Relaxed structures: Fm-3m PbS(100) on I-42d MgSiAs2(001)

2 cells of PbS(100) on 1 of MgSiAs2(001), with [010] along [100]; the film is strained by −0.7% and −0.7% in the plane and +0.4% along its normal. The learned potential PET-MAD placed the film on the substrate, for up to three pairs of terminations. DFT then relaxed up to 6 Å on each side of the interface, with the rest of the substrate held and the rest of the film rigid, and the same atoms of each slab alone.

The interface (18 As, 9 Mg, 16 Pb, 16 S and 9 Si atoms), relaxed in r2SCAN+rVV10:
68
Lattice="5.9008 0 0 0 5.9008 0 0 0 60.48" pbc="T T F"
As 1.147 3.676 6.928
Mg 0.344 5.646 8.348
Si 2.47 3.303 8.626
As 4.202 4.504 9.69
As 1.698 1.444 9.786
Mg 5.837 2.935 11.04
Si 2.97 0.004 11.157
As 1.448 4.613 12.414
As 4.425 1.275 12.472
Si 0 0 13.774
Mg 2.95 2.95 13.774
As 1.262 1.475 15.107
As 4.638 4.426 15.107
Mg 2.95 0 16.441
Si 0 2.95 16.441
As 4.426 1.688 17.775
As 1.475 4.213 17.775
Mg 0 0 19.108
Si 2.95 2.95 19.108
As 1.688 1.475 20.442
As 4.213 4.426 20.442
Si 2.95 0 21.776
Mg 0 2.95 21.776
As 4.426 1.262 23.11
As 1.475 4.638 23.11
Si 0 0 24.443
Mg 2.95 2.95 24.443
As 4.624 4.41 25.746
As 1.276 1.478 25.788
Si 5.886 2.964 27.094
Mg 2.97 5.871 27.107
As 4.493 1.62 28.453
As 1.431 4.234 28.465
Si 2.794 2.721 29.701
Mg 0.196 0.182 30.018
As 3.868 4.547 30.773
Pb 3.089 1.148 32.171
S 0.382 0.767 32.46
Pb 0.307 3.82 32.704
S 3.445 4.008 32.98
Pb 0.358 0.932 35.676
S 0.395 3.914 35.691
S 3.274 0.982 35.772
Pb 3.308 3.942 35.838
S 0.356 0.974 38.666
Pb 3.307 0.974 38.666
Pb 0.356 3.924 38.666
S 3.307 3.924 38.666
Pb 0.356 0.974 41.65
S 3.307 0.974 41.65
S 0.356 3.924 41.65
Pb 3.307 3.924 41.65
S 0.356 0.974 44.635
Pb 3.307 0.974 44.635
Pb 0.356 3.924 44.635
S 3.307 3.924 44.635
Pb 0.356 0.974 47.62
S 3.307 0.974 47.62
S 0.356 3.924 47.62
Pb 3.307 3.924 47.62
Pb 3.311 0.972 50.728
Pb 0.36 3.923 50.728
S 0.363 0.968 50.777
S 3.313 3.919 50.777
S 3.311 0.966 53.508
S 0.36 3.917 53.508
Pb 0.353 0.968 53.563
Pb 3.304 3.918 53.563

The strained slab of Fm-3m PbS(100) alone (16 Pb and 16 S atoms), relaxed in r2SCAN+rVV10:
32
Lattice="5.9008 0 0 0 5.9008 0 0 0 34.56" pbc="T T F"
S 0.339 0.943 6.914
Pb 3.281 0.942 6.859
Pb 0.331 3.893 6.859
S 3.289 3.893 6.914
S 3.289 0.944 9.645
S 0.339 3.895 9.645
Pb 0.336 0.948 9.692
Pb 3.287 3.899 9.692
S 0.333 0.95 12.803
Pb 3.283 0.95 12.803
Pb 0.333 3.9 12.803
S 3.283 3.9 12.803
Pb 0.333 0.95 15.788
S 3.283 0.95 15.788
S 0.333 3.9 15.788
Pb 3.283 3.9 15.788
S 0.333 0.95 18.773
Pb 3.283 0.95 18.773
Pb 0.333 3.9 18.773
S 3.283 3.9 18.773
Pb 0.333 0.95 21.758
S 3.283 0.95 21.758
S 0.333 3.9 21.758
Pb 3.283 3.9 21.758
S 0.339 0.944 24.915
Pb 3.287 0.948 24.866
Pb 0.337 3.898 24.866
S 3.289 3.894 24.915
S 3.287 0.942 27.646
S 0.337 3.893 27.646
Pb 0.33 0.944 27.701
Pb 3.28 3.894 27.701
